Relaxed structures: Fm-3m CaF2(110) on R-3m CuRhO2(10-14)

3 cells of CaF2(110) on 3 of CuRhO2(10-14), with [1-1-2] along [20-2-1]; the film is strained by +0.9% and −2.0% in the plane and +0.6% along its normal. The learned potential PET-MAD placed the film on the substrate, for up to three pairs of terminations. DFT then relaxed up to 6 Å on each side of the interface, with the rest of the substrate held and the rest of the film rigid, and the same atoms of each slab alone.

The interface (30 Ca, 30 Cu, 60 F, 60 O and 30 Rh atoms), relaxed in r2SCAN+rVV10:
210
Lattice="0 6.7063 0 -9.2158 0 0 0 0 56" pbc="T T F"
O -6.147 3.309 7.257
O -3.075 3.309 7.257
O -0.003 3.309 7.257
Rh -7.684 3.411 8.349
Rh -4.612 3.411 8.349
Rh -1.54 3.411 8.349
Cu -7.682 1.103 8.943
Cu -4.61 1.103 8.943
Cu -1.538 1.103 8.943
O -7.681 6.052 9.375
O -4.609 6.052 9.375
O -1.537 6.052 9.375
O -6.147 3.777 9.685
O -3.075 3.777 9.685
O -0.003 3.777 9.685
Rh -6.145 5.554 10.556
Rh -3.073 5.554 10.556
Rh -0.001 5.554 10.556
Cu -6.148 2.244 10.691
Cu -3.076 2.244 10.691
Cu -0.004 2.244 10.691
O -6.144 0.627 11.582
O -3.072 0.627 11.582
O -0.001 0.627 11.582
O -7.68 5.114 11.878
O -4.608 5.114 11.878
O -1.536 5.114 11.878
Rh -7.68 0.21 12.842
Rh -4.608 0.21 12.842
Rh -1.536 0.21 12.842
Cu -7.68 3.563 12.842
Cu -4.608 3.563 12.842
Cu -1.536 3.563 12.842
O -7.68 2.011 13.809
O -4.608 2.011 13.809
O -1.536 2.011 13.809
O -6.144 6.521 14.133
O -3.072 6.521 14.133
O 0 6.521 14.133
Rh -6.144 1.617 15.1
Rh -3.072 1.617 15.1
Rh 0 1.617 15.1
Cu -6.144 4.97 15.1
Cu -3.072 4.97 15.1
Cu 0 4.97 15.1
O -6.144 3.418 16.067
O -3.072 3.418 16.067
O 0 3.418 16.067
O -7.68 1.222 16.391
O -4.608 1.222 16.391
O -1.536 1.222 16.391
Rh -7.68 3.024 17.358
Rh -4.608 3.024 17.358
Rh -1.536 3.024 17.358
Cu -7.68 6.377 17.358
Cu -4.608 6.377 17.358
Cu -1.536 6.377 17.358
O -7.68 4.825 18.325
O -4.608 4.825 18.325
O -1.536 4.825 18.325
O -6.144 2.629 18.648
O -3.072 2.629 18.648
O 0 2.629 18.648
Cu -6.144 1.078 19.616
Cu -3.072 1.078 19.616
Cu 0 1.078 19.616
Rh -6.144 4.431 19.616
Rh -3.072 4.431 19.616
Rh 0 4.431 19.616
O -6.144 6.233 20.582
O -3.072 6.233 20.582
O 0 6.233 20.582
O -7.68 4.036 20.906
O -4.608 4.036 20.906
O -1.536 4.036 20.906
Cu -7.68 2.485 21.873
Cu -4.608 2.485 21.873
Cu -1.536 2.485 21.873
Rh -7.68 5.838 21.873
Rh -4.608 5.838 21.873
Rh -1.536 5.838 21.873
O -7.68 0.933 22.84
O -4.608 0.933 22.84
O -1.536 0.933 22.84
O -6.144 5.444 23.164
O -3.072 5.444 23.164
O 0 5.444 23.164
Rh -6.143 0.544 24.129
Rh -3.077 0.55 24.122
Rh -9.21 0.551 24.122
Cu -9.185 3.902 24.15
Cu -6.142 3.899 24.177
Cu -3.096 3.901 24.152
O -9.192 2.345 25.107
O -6.144 2.321 25.137
O -3.106 2.337 25.101
O -7.682 0.12 25.383
O -4.603 0.119 25.392
O -1.534 0.136 25.37
Cu -7.736 5.146 26.119
Cu -1.626 5.172 26.118
Cu -4.632 5.16 26.161
Rh -1.558 1.927 26.395
Rh -7.682 1.889 26.451
Rh -4.634 1.88 26.456
O -7.736 3.681 27.245
O -1.665 3.691 27.208
O -4.725 3.68 27.26
O -3.04 1.453 27.626
O -0.038 1.567 27.645
O -6.117 1.402 27.702
Rh -0.126 4.473 28.207
Rh -6.269 4.568 28.231
Rh -3.209 4.374 28.345
Cu -2.327 6.662 28.302
Cu -8.583 0.132 28.459
Cu -5.371 0.072 28.854
O -1.64 5.241 29.206
O -7.858 5.346 29.213
O -4.768 5.067 29.392
F -4.644 1.209 30.277
F -0.149 0.979 31.032
F -7.782 3.345 31.309
Ca -5.517 3.467 31.282
Ca -2.458 1.047 31.355
F -3.261 3.184 31.359
Ca -8.655 5.481 31.45
F -6.351 5.61 31.479
F -1.679 5.699 31.753
F -3.487 0.153 33.144
Ca -8.586 2.125 33.064
F -6.175 2.078 33.058
F -1.659 2.086 33.201
Ca -2.496 4.29 33.22
F -0.15 4.286 33.294
F -4.797 4.394 33.284
F -7.973 6.641 33.306
Ca -5.669 6.561 33.344
Ca -2.529 0.987 35.138
F -7.871 3.148 35.107
F -3.272 3.184 35.145
F -1.839 5.462 35.111
F -4.887 0.983 35.218
F -0.242 0.965 35.188
Ca -5.595 3.196 35.152
Ca -8.713 5.45 35.181
F -6.399 5.419 35.183
Ca -8.686 2.089 37.08
F -6.366 2.089 37.08
F -1.789 2.089 37.08
F -4.861 4.325 37.08
Ca -2.542 4.324 37.08
F -0.222 4.325 37.08
F -7.933 6.56 37.08
Ca -5.614 6.559 37.08
F -3.294 6.56 37.08
F -4.861 0.972 39.011
Ca -2.542 0.971 39.011
F -0.222 0.971 39.011
F -7.933 3.207 39.011
Ca -5.614 3.206 39.011
F -3.294 3.207 39.011
Ca -8.686 5.442 39.011
F -6.366 5.442 39.011
F -1.789 5.443 39.011
Ca -8.686 2.089 40.942
F -6.366 2.089 40.942
F -1.789 2.089 40.942
F -4.861 4.325 40.942
Ca -2.542 4.324 40.942
F -0.222 4.325 40.942
F -7.933 6.56 40.942
Ca -5.614 6.559 40.942
F -3.294 6.56 40.942
F -4.861 0.972 42.873
Ca -2.542 0.971 42.873
F -0.222 0.971 42.873
F -7.933 3.207 42.873
Ca -5.614 3.206 42.873
F -3.294 3.207 42.873
Ca -8.686 5.442 42.873
F -6.366 5.442 42.873
F -1.789 5.443 42.873
Ca -8.685 2.088 44.782
F -6.364 2.09 44.814
F -1.789 2.089 44.815
F -4.861 4.324 44.815
Ca -2.542 4.324 44.782
F -0.22 4.325 44.814
F -7.933 6.56 44.815
Ca -5.614 6.559 44.782
F -3.292 6.561 44.814
F -4.852 0.975 46.71
F -0.228 0.965 46.712
F -7.924 3.21 46.71
F -3.3 3.2 46.712
F -6.372 5.436 46.712
F -1.78 5.445 46.71
Ca -2.541 0.969 46.815
Ca -5.613 3.204 46.815
Ca -8.685 5.44 46.815
Ca -8.684 2.087 48.499
Ca -2.54 4.322 48.499
Ca -5.612 6.558 48.499
F -6.398 2.023 48.68
F -1.754 2.151 48.688
F -0.254 4.259 48.68
F -4.826 4.387 48.688
F -3.326 6.494 48.68
F -7.898 6.622 48.688

The strained slab of Fm-3m CaF2(110) alone (30 Ca and 60 F atoms), relaxed in r2SCAN+rVV10:
90
Lattice="0 6.7063 0 -9.2158 0 0 0 0 30.72" pbc="T T F"
F -0.263 1.015 6.674
F -4.838 1.135 6.673
F -3.335 3.251 6.674
F -7.91 3.37 6.673
F -6.407 5.486 6.674
F -1.766 5.605 6.673
Ca -2.551 1.075 6.842
Ca -5.623 3.31 6.842
Ca -8.694 5.546 6.842
Ca -8.695 2.192 8.535
Ca -2.551 4.428 8.534
Ca -5.623 6.663 8.535
F -6.383 2.188 8.634
F -1.791 2.198 8.634
F -4.862 4.433 8.634
F -0.239 4.423 8.634
F -7.934 6.668 8.634
F -3.311 6.659 8.634
F -4.87 1.075 10.53
F -0.233 1.075 10.53
F -7.942 3.31 10.53
F -3.305 3.311 10.53
F -6.377 5.546 10.53
F -1.798 5.545 10.53
Ca -2.552 1.075 10.563
Ca -5.623 3.31 10.563
Ca -8.695 5.546 10.563
Ca -8.696 2.192 12.464
F -6.377 2.193 12.464
F -1.8 2.193 12.464
F -4.871 4.429 12.464
Ca -2.552 4.428 12.464
F -0.233 4.428 12.464
F -7.943 6.664 12.464
Ca -5.624 6.663 12.464
F -3.305 6.664 12.464
F -4.871 1.075 14.395
Ca -2.552 1.075 14.395
F -0.233 1.075 14.395
F -7.943 3.311 14.395
Ca -5.624 3.31 14.395
F -3.305 3.311 14.395
Ca -8.696 5.545 14.395
F -6.377 5.546 14.395
F -1.8 5.546 14.395
Ca -8.696 2.192 16.326
F -6.377 2.193 16.326
F -1.8 2.193 16.326
F -4.871 4.429 16.326
Ca -2.552 4.428 16.326
F -0.233 4.428 16.326
F -7.943 6.664 16.326
Ca -5.624 6.663 16.326
F -3.305 6.664 16.326
F -4.871 1.075 18.257
Ca -2.552 1.075 18.257
F -0.233 1.075 18.257
F -7.943 3.311 18.257
Ca -5.624 3.31 18.257
F -3.305 3.311 18.257
Ca -8.696 5.545 18.257
F -6.377 5.546 18.257
F -1.8 5.546 18.257
Ca -8.696 2.192 20.166
F -6.374 2.194 20.198
F -1.8 2.192 20.199
F -4.872 4.428 20.199
Ca -2.552 4.427 20.166
F -0.231 4.429 20.198
F -7.944 6.663 20.199
Ca -5.624 6.663 20.166
F -3.302 6.664 20.198
F -4.863 1.078 22.094
F -0.239 1.069 22.096
F -7.934 3.314 22.094
F -3.311 3.304 22.096
F -6.383 5.539 22.096
F -1.791 5.549 22.094
Ca -2.552 1.072 22.2
Ca -5.624 3.308 22.2
Ca -8.696 5.543 22.2
Ca -8.695 2.191 23.883
Ca -2.551 4.426 23.883
Ca -5.623 6.661 23.883
F -7.908 0.02 24.072
F -6.408 2.127 24.064
F -1.764 2.255 24.072
F -0.265 4.363 24.064
F -4.836 4.49 24.072
F -3.336 6.598 24.064
